Relaxed structures: amorphous Al65Ta21Ti14 oxide

A learned potential made each cell by melting and quenching, and DFT then relaxed it at 0 K.

A cell of the glass, with its volume free (Al24O66Ta8Ti5), relaxed in r2SCAN+rVV10:
103
Lattice="10.4393 0 0 0 10.4393 0 0 0 10.4393" pbc="T T T"
Al 9.438 6.294 0.092
Al 2.353 5.359 0.285
O 0.607 5.594 0.44
O 3.215 6.904 0.419
O 4.241 4.556 0.604
O 9.038 10.177 0.715
Ta 7.308 9.146 0.8
O 8.903 4.659 0.891
O 6.852 2.567 0.977
O 8.48 7.363 1.133
Ta 0.198 3.57 1.252
O 2.165 3.826 1.329
Ta 5.12 6.192 1.262
Ti 2.036 0.026 1.405
O 0.867 1.508 1.439
Al 5.348 1.622 1.405
O 5.469 8.173 1.405
O 3.837 0.485 1.529
O 6.299 0.128 1.903
Ti 7.589 3.836 1.864
Al 9.774 0.694 2.152
O 9.171 2.447 2.2
Al 4.503 9.41 2.249
O 2.775 8.875 2.307
Al 3.578 3.923 2.412
O 6.398 5.295 2.48
O 0.552 9.817 2.477
O 4.838 2.679 2.728
O 7.698 8.848 2.752
O 3.83 5.637 2.886
Al 8.793 7.505 2.854
O 0.319 4.389 3.005
O 0.093 7.329 3.311
Al 6.92 10.215 3.649
O 8.762 0.47 3.665
Ti 1.454 8.666 3.74
O 7.739 3.746 3.789
O 5.101 9.639 3.888
O 8.459 6.226 4.013
O 3.002 3.465 4.078
Al 10.229 5.678 4.094
O 6.677 1.436 4.278
O 0.423 1.964 4.454
Ta 8.666 2.253 4.534
Al 5.159 2.406 4.467
Al 6.914 5.274 4.49
O 2.345 10.292 4.536
O 2.861 7.802 4.662
O 1.486 5.57 4.826
Ti 3.507 6.153 4.764
O 5.603 6.558 4.782
Ta 1.383 3.625 4.968
O 7.324 8.998 5.125
O 0.151 9.341 5.13
Al 3.984 10.121 5.176
O 5.622 3.929 5.265
O 9.832 4.158 5.252
Al 0.936 0.508 5.472
O 4.226 1.407 5.612
Al 5.968 7.95 5.724
Ta 8.851 9.467 6.141
O 9.584 0.871 6.18
O 7.768 2.506 6.189
O 7.703 5.065 6.322
O 4.831 9.134 6.402
O 3.484 5.75 6.484
O 1.811 3.558 6.785
O 1.845 0.946 6.92
Al 9.353 4.626 6.956
Ta 6.333 3.763 7.108
O 9.431 8.064 7.103
Al 3.509 1.636 7.331
O 0.321 5.634 7.29
O 6.507 7.63 7.372
O 7.698 10.331 7.479
Al 8.584 1.559 7.65
Al 2.113 5.503 7.567
O 9.691 3.036 7.678
O 4.591 3.1 7.787
O 4.892 0.612 8.037
O 6.071 5.158 8.225
Al 10.387 7.102 8.208
Ta 5.757 9.281 8.292
Ti 0.831 2.169 8.362
O 1.795 7.238 8.363
O 7.164 2.459 8.469
O 10.059 0.663 8.749
O 8.799 6.016 8.842
Al 7.06 6.537 8.768
O 2.611 2.119 8.917
O 2.671 4.781 9.082
O 4.267 8.633 9.124
Al 5.882 1.542 9.188
Al 3.77 3.434 9.461
O 7.11 8.252 9.533
Al 2.676 8.089 9.632
O 10.102 7.997 9.713
O 6.434 0.011 9.893
O 0.38 3.068 9.881
Al 10.277 9.726 9.863
O 1.674 9.588 10.218
O 4.744 2.205 10.286
O 6.356 6.086 10.401

A cell of the glass, with its volume free (Al23O62Ta7Ti5), relaxed in r2SCAN+rVV10:
97
Lattice="10.5107 0 0 0 10.5107 0 0 0 10.5107" pbc="T T T"
Al 5.295 6.308 0.137
O 1.648 8.472 0.076
O 9.676 5.964 0.21
O 6.084 9.557 0.317
Ta 0.009 1.463 0.368
Al 8.11 6.708 0.596
Al 4.515 10.309 0.565
Al 3.13 7.747 0.848
O 9.513 0.002 0.902
O 7.306 1.219 1.004
Al 6.655 4.242 0.954
O 1.74 1.126 1.136
O 2.018 6.317 1.081
O 8.472 8.272 1.076
O 4.444 1.454 1.159
O 6.861 5.859 1.59
O 4.39 6.646 1.646
O 9.761 2.496 1.721
Ta 7.758 9.863 1.662
O 3.785 9.224 1.828
O 2.532 3.774 2.214
Al 5.88 1.705 2.256
O 6.763 3.221 2.31
Al 3.097 5.461 2.335
Ta 2.903 1.995 2.356
O 6.055 0.044 2.758
Al 8.485 2.936 2.784
O 6.362 8.165 2.884
O 8.917 4.593 3.073
Al 5.823 6.405 3.212
O 4.684 4.946 3.326
O 8.529 9.86 3.366
O 4.62 2.198 3.481
Ta 4.927 9.183 3.624
O 9.523 7.144 3.744
O 2.275 6.073 3.801
O 2.206 1.259 3.881
O 8.032 2.03 4.197
O 4.605 7.355 4.268
Al 4.624 3.639 4.492
Ti 8.937 5.563 4.475
O 7.005 6.073 4.622
Ta 9.439 8.797 4.633
O 0.414 9.838 4.622
O 2.96 9.126 4.679
Al 2.944 7.358 4.853
Al 1.909 0.025 5.062
Al 1.859 5.011 5.182
O 0.135 4.796 5.303
O 5.397 9.961 5.275
O 3.061 3.694 5.436
O 6.001 3.729 5.556
Ti 7.604 2.604 5.797
O 8.139 8.93 5.971
O 8.311 4.479 6.053
O 2.287 6.412 6.228
O 10.405 7.634 6.29
O 1.672 0.993 6.55
O 9.392 2.322 6.582
Ta 6.522 5.594 6.6
O 6.991 1.196 6.766
O 4.201 1.447 6.811
Al 9.99 4.005 6.78
Ti 5.489 0.254 6.899
Al 2.749 2.508 6.866
O 4.997 6.678 6.945
O 1.162 3.356 7.338
O 9.984 10.079 7.314
O 7.801 6.775 7.406
Al 1.206 7.103 7.496
Ti 10.479 1.165 7.589
Ta 8.993 8.277 7.616
O 2.507 8.427 7.777
O 6.123 4.46 8.005
Al 4.18 7.809 8.03
O 5.392 9.139 8.057
O 9.698 4.805 8.258
O 3.336 3.39 8.507
O 0.033 7.788 8.791
Al 1.701 4.114 8.868
O 1.62 5.893 8.882
O 8.056 9.273 8.893
Al 5.059 3.451 8.979
O 0.997 0.701 9.19
Ti 1.924 9.612 9.183
O 9.219 1.715 9.291
O 5.979 2.002 9.26
Al 6.515 8.705 9.376
O 3.491 10.174 9.675
O 4.143 7.361 9.772
Al 7.579 1.99 9.903
Al 9.576 4.36 9.888
O 6.761 7.01 9.908
O 0.615 3.454 10.132
Al 0.782 6.794 10.287
O 7.958 3.753 10.399
O 5.2 4.511 10.492

A cell of the glass, with its volume free (Al24O66Ta8Ti5), relaxed in r2SCAN+rVV10:
103
Lattice="10.5904 0 0 0 10.5904 0 0 0 10.5904" pbc="T T T"
O 7.096 10.419 0.004
Al 7.226 3.399 0.218
O 8.675 4.438 0.182
Al 0.636 1.13 0.333
Ti 4.333 7.634 0.27
O 10.104 10.356 0.302
O 2.294 0.64 0.527
Al 10.179 8.509 0.769
O 0.598 4.619 0.871
Al 5.602 10.168 1.012
O 4.971 1.265 1.126
O 8.191 2.13 1.052
Al 9.817 3.356 1.095
O 9.594 6.642 1.134
Ta 8.555 0.25 1.423
Ti 2.45 4.5 1.411
O 4.092 6.023 1.425
O 8.549 8.811 1.443
O 6.035 3.65 1.47
O 10.583 1.888 1.792
O 5.25 8.563 1.815
Al 3.397 1.297 1.904
O 0.843 8.72 1.979
O 2.33 2.754 2.112
Al 5.416 5.106 2.215
Al 10.526 5.654 2.384
O 6.726 6.313 2.361
Al 8.274 7.327 2.434
O 6.744 0.206 2.458
Al 6.084 2.024 2.524
O 9.63 4.119 2.766
O 1.669 5.612 2.826
O 3.384 10.418 2.957
O 9.053 0.094 3.245
Al 0.974 2.253 3.312
O 4.033 4.488 3.265
Al 5.823 7.681 3.251
O 4.516 1.931 3.482
O 9.58 6.734 3.521
O 2.961 7.822 3.504
Ta 1.815 9.259 3.458
O 1.067 0.52 3.633
O 7.266 2.557 3.703
Al 3.195 6.113 3.681
O 7.372 8.352 3.697
Al 8.72 3.365 4.128
Al 7.477 10.084 4.111
O 5.003 6.615 4.392
O 10.147 2.275 4.565
Al 3.873 3.2 4.61
Ti 4.24 0.269 4.725
Al 10.167 0.299 4.734
O 2.057 2.887 4.689
O 5.827 10.171 4.844
O 0.515 9.067 4.932
O 8.457 4.78 5.211
Al 9.346 6.335 5.188
O 2.906 5.743 5.397
O 2.955 9.772 5.493
O 8.612 10.244 5.547
O 5.021 4.02 5.77
O 0.272 5.671 5.76
O 4.282 1.721 5.947
Al 0.89 2.534 6.047
O 0.834 0.744 6.251
Ta 4.738 5.931 6.302
O 8.49 7.312 6.318
O 7.452 2.893 6.748
Al 8.704 8.977 6.788
Ta 1.388 9.567 6.759
Al 7.903 4.616 6.867
O 10.069 2.768 7.04
Ta 1.661 5.633 6.959
O 5.187 7.642 6.999
Ta 5.685 2.366 7.181
O 1.85 3.635 7.204
O 1.871 7.6 7.213
O 6.497 5.581 7.277
O 10.306 9.149 7.428
O 3.541 5.501 7.754
O 5.826 0.715 8.005
O 7.373 9.039 7.984
Ti 6.584 7.325 8.179
O 9.003 4.663 8.255
O 8.687 0.708 8.407
O 4.877 3.431 8.445
Ta 9.074 2.509 8.53
Ti 3.083 3.351 8.673
O 0.772 5.846 8.699
O 2.043 9.624 8.659
O 3.019 1.58 8.774
Al 7.162 10.556 8.842
Al 1.527 7.775 8.999
O 7.211 2.791 9.212
O 8.172 6.864 9.249
Al 3.141 0.039 9.642
Ta 9.618 5.927 9.733
O 5.591 7.131 9.679
O 10.575 7.816 9.822
O 10.423 2.409 9.937
O 2.728 7.443 10.196
O 2.921 4.03 10.331
O 4.421 9.619 10.308

A cell of the glass, with its volume free (Al24O66Ta8Ti5), relaxed in r2SCAN+rVV10:
103
Lattice="10.7042 0 0 0 10.7042 0 0 0 10.7042" pbc="T T T"
O 6.321 7.516 0.036
Al 7.366 3.642 0.171
O 1.193 9.897 0.27
O 9.192 8.486 0.59
O 4.57 5.526 0.748
Ti 1.757 1.15 0.783
Al 4.105 3.699 0.767
Ta 2.888 9.053 0.856
Al 9.337 1.148 0.953
O 3.002 2.315 1.04
O 5.871 3.116 0.987
O 8.616 4.548 1.012
Ta 10.501 4.785 1.119
O 1.936 5.019 1.253
O 6.834 9.568 1.323
O 0.207 1.632 1.697
O 1.861 7.669 1.807
O 4.308 7.949 1.775
Ta 3.107 6.273 1.928
Al 6.11 8.048 1.887
Al 9.225 7.722 2.175
O 2.555 10.584 2.156
O 8.582 0.401 2.291
O 7.574 7.012 2.364
O 10.247 6.327 2.478
O 4.246 3.855 2.749
Al 5.796 2.875 2.751
O 10.689 3.978 2.906
Al 6.959 10.41 2.912
O 5.805 1.153 3.256
O 9.862 8.889 3.378
O 7.095 3.817 3.46
Al 7.255 5.644 3.486
O 6.045 8.939 3.514
Al 0.32 2.316 3.564
Al 9.489 0.038 3.814
O 2.967 5.961 3.78
Al 2.033 10.331 3.816
O 0.534 0.504 4.011
Al 10.363 5.339 4.097
O 9.357 2.004 4.164
O 1.887 2.962 4.221
O 5.777 6.198 4.15
Ta 3.335 4.016 4.511
O 8.639 5.53 4.515
O 1.843 8.736 4.526
O 7.906 10.409 4.534
Al 0.155 8.252 4.717
O 3.403 0.084 4.767
Al 4.853 1.02 4.782
Al 5.843 7.797 4.825
Ti 8.316 3.312 4.951
O 0.662 6.562 4.993
O 4.504 2.705 5.095
Al 2.54 7.013 5.321
O 4.188 8.008 5.353
O 10.201 4.046 5.479
O 7.229 2.1 5.689
Al 7.214 0.379 5.962
O 10.014 9.01 6.023
O 3.015 5.219 6.056
O 7.099 8.016 6.094
O 5.497 10.683 6.064
Ti 3.578 9.524 6.307
O 7.898 4.319 6.806
Al 9.488 4.969 6.781
O 2.452 7.968 6.928
O 2.303 0.004 7.115
Ta 8.576 8.439 7.105
O 5.043 4.004 7.337
O 9.531 6.679 7.28
O 8.203 10.521 7.315
O 2.003 3.166 7.757
Al 6.66 3.857 7.921
Ta 3.464 4.601 8.06
O 4.421 9.122 8.07
Ti 2.583 1.388 8.162
O 9.837 2.024 8.208
O 10.5 4.662 8.2
Al 3.349 7.615 8.418
O 6.978 2.228 8.454
O 2.083 6.058 8.509
O 4.329 1.291 8.563
O 4.559 6.302 8.623
Ta 0.274 6.548 8.732
Al 0.426 3.074 8.82
O 0.095 8.427 8.809
Ta 8.368 1.087 8.85
O 8.11 8.359 8.894
Ti 5.073 10.478 9.192
O 1.462 1.426 9.595
O 6.705 4.708 9.563
O 6.853 10.437 9.602
O 3.711 3.877 9.731
O 2.855 8.015 10.026
Al 5.603 6.083 10.06
O 9.526 0.102 10.203
Al 10.417 9.276 10.285
O 0.216 3.529 10.504
O 10.595 6.26 10.49
Al 7.51 8.879 10.493
O 8.282 2.144 10.662
O 4.145 10.288 10.703

A cell of the glass, with its volume free (Al23O62Ta7Ti5), relaxed in r2SCAN+rVV10:
97
Lattice="10.2416 0 0 0 10.2416 0 0 0 10.2416" pbc="T T T"
O 8.654 9.488 0.041
O 3.724 4.988 0.148
O 0.317 5.6 0.105
Al 0.708 3.896 0.151
O 6.2 0.467 0.634
O 5.937 6.163 0.624
Al 3.588 3.342 0.78
O 1.73 0.84 1.066
O 7.91 4.983 1.074
Al 7.562 6.812 1.066
O 2.396 7.142 1.095
O 9.731 3.186 1.22
Ti 4.224 6.517 1.284
Ta 2.512 9.131 1.295
O 1.926 3.423 1.401
O 0.603 8.589 1.367
Al 0.647 6.722 1.486
O 4.434 8.455 1.477
Al 6.067 1.945 1.651
Ta 9.036 9.211 1.829
O 7.175 8.428 1.936
O 9.123 7.01 2.012
O 4.766 3.141 2.06
Al 5.756 9.488 2.104
O 9.588 0.698 2.247
Ta 0.741 2.02 2.302
O 7.469 2.455 2.617
Ta 8.351 4.02 2.67
O 4.036 5.719 2.844
O 5.634 0.782 2.975
O 2.84 9.673 3.072
O 0.899 6.115 3.172
O 6.597 4.813 3.333
O 9.91 3.155 3.649
Al 4.913 4.204 3.687
O 9.39 8.763 3.749
O 1.675 1.725 3.906
O 3.121 3.857 4.144
O 5.303 8.858 4.075
Ti 2.403 5.685 4.225
Ti 9.378 6.9 4.19
O 8.74 5.206 4.286
Al 5.696 1.128 4.686
O 2.883 7.375 4.672
Ta 3.506 9.115 4.778
O 5.372 2.842 4.936
Al 6.839 5.605 4.945
O 7.435 7.287 4.935
O 9.494 0.74 4.986
Al 10.19 2.302 5.169
Ti 2.973 2.413 5.228
Al 10.229 9.369 5.155
O 4.013 0.796 5.274
O 5.078 5.263 5.327
O 1.668 9.776 5.54
O 6.904 0.19 5.6
O 0.171 7.447 5.576
Al 6.447 8.632 5.702
O 1.698 5.341 5.811
O 1.32 2.735 6.164
O 7.208 4.578 6.339
O 4.712 8.625 6.429
Al 8.384 0.801 6.497
O 8.94 2.525 6.496
Al 5.485 3.898 6.615
O 9.654 9.584 6.861
O 3.561 3.24 6.959
Al 1.167 6.73 7.043
Al 8.624 4.075 7.169
Al 1.637 4.039 7.389
O 7.278 8.365 7.367
Al 1.294 9.892 7.352
O 10.144 4.984 7.49
O 2.208 8.294 7.499
O 2.787 0.676 7.712
O 5.857 2.371 7.689
Al 4.186 1.807 8.018
O 2.307 5.601 8.089
O 7.918 0.549 8.24
O 10.122 7.416 8.203
Ta 3.95 8.944 8.208
O 5.397 4.88 8.311
O 5.132 0.177 8.478
Ta 8.689 8.828 8.472
O 8.197 4.528 8.839
Al 3.893 5.68 8.761
O 0.6 0.175 8.862
O 1.25 3.035 8.967
Al 9.419 5.958 8.985
Al 6.502 1.181 9.138
O 4.344 7.357 9.069
Al 1.933 1.2 9.431
O 8.178 7.097 9.639
O 3.582 2.156 9.707
Ti 6.618 4.574 9.776
O 3.018 9.653 9.826
O 6.451 2.827 10.219

A cell of the glass, with its volume free (Al24O66Ta8Ti5), relaxed in r2SCAN+rVV10:
103
Lattice="10.5093 0 0 0 10.5093 0 0 0 10.5093" pbc="T T T"
O 9.341 5.211 0.176
O 7.911 8.666 0.223
O 5.472 9.741 0.307
Al 0.044 6.646 0.491
Ti 4.859 0.944 0.6
O 6.612 1.975 0.711
Ti 6.038 8.085 0.8
O 10.226 9.958 0.889
O 3.395 4.805 1.133
Ta 2.88 8.756 1.384
O 1.437 7.432 1.522
O 1.323 1.637 1.587
O 3.423 0.102 1.68
O 9.102 2.523 1.709
Al 9.504 4.251 1.66
O 4.408 7.757 1.672
O 4.126 2.485 1.821
O 9.658 7.245 1.949
Ti 8.81 8.892 1.868
Al 10.173 1.042 2.026
O 0.674 4.642 2.107
O 5.899 5.541 2.09
Al 4.716 4.165 2.313
O 8.507 0.216 2.485
Ta 7.241 1.908 2.546
O 7.075 7.967 2.479
Al 2.835 1.6 2.684
O 5.979 0.496 2.785
O 8.452 4.91 2.875
Al 0.645 7.894 3.127
O 6.176 3.27 3.178
O 1.994 9.169 3.174
Ta 7.197 6.172 3.295
O 9.796 8.955 3.617
O 3.666 4.723 3.697
O 10.389 1.124 3.823
Ta 1.525 4.658 3.785
O 1.924 2.741 4.01
O 3.508 0.899 4.195
O 1.329 6.596 4.182
Al 9.016 0.026 4.306
Al 5.869 10.234 4.373
O 7.987 1.727 4.469
O 10.48 4.34 4.745
O 6.014 5.67 4.747
Al 2.724 9.825 4.707
O 7.47 9.57 4.775
O 4.519 9.227 4.876
Al 0.816 1.831 5.149
O 8.208 6.763 5.065
O 5.739 0.958 5.618
Al 4.145 1.706 5.646
O 5.072 3.257 5.648
Ta 4.305 5.034 5.572
O 1.561 0.38 5.748
Ti 6.916 2.527 5.747
O 1.908 8.592 5.688
O 2.392 4.97 5.845
O 3.899 6.911 5.758
Al 2.094 6.873 5.867
O 9.528 10.083 5.978
O 7.929 4.233 6.116
Ta 8.372 8.448 6.201
Al 9.704 4.188 6.284
Al 4.86 8.278 6.336
Al 7.077 5.903 6.381
O 6.519 7.756 6.515
Al 0.642 9.511 6.51
O 0.059 2.607 6.645
O 10.134 7.685 6.654
O 3.29 1.945 7.097
O 5.523 5.348 7.195
O 7.348 1.985 7.361
O 1.909 6.977 7.658
O 10.165 5.061 7.778
O 4.183 8.814 7.784
O 7.962 6.216 8.053
Al 0.225 6.761 8.141
O 8.238 8.973 8.072
O 0.521 9.509 8.26
Al 0.195 2.622 8.437
Al 4.019 2.17 8.604
Al 3.131 7.829 8.672
O 9.11 3.102 8.999
Al 8.648 4.823 9.041
Al 5.532 5.337 8.984
O 5.526 1.456 9.141
O 4.22 3.891 9.059
Al 7.921 7.633 9.198
Ta 7.345 2.123 9.274
O 3.917 6.301 9.294
O 0.356 1.139 9.41
O 6.921 4.177 9.382
O 1.572 3.287 9.482
O 9.809 7.535 9.548
Ti 9.804 9.904 9.461
O 8.372 0.621 9.557
O 1.227 5.982 9.836
O 6.334 6.904 9.872
O 3.302 1.309 9.978
Ta 2.753 4.879 9.966
O 2.6 8.741 10.072
Al 1.674 1.689 10.388
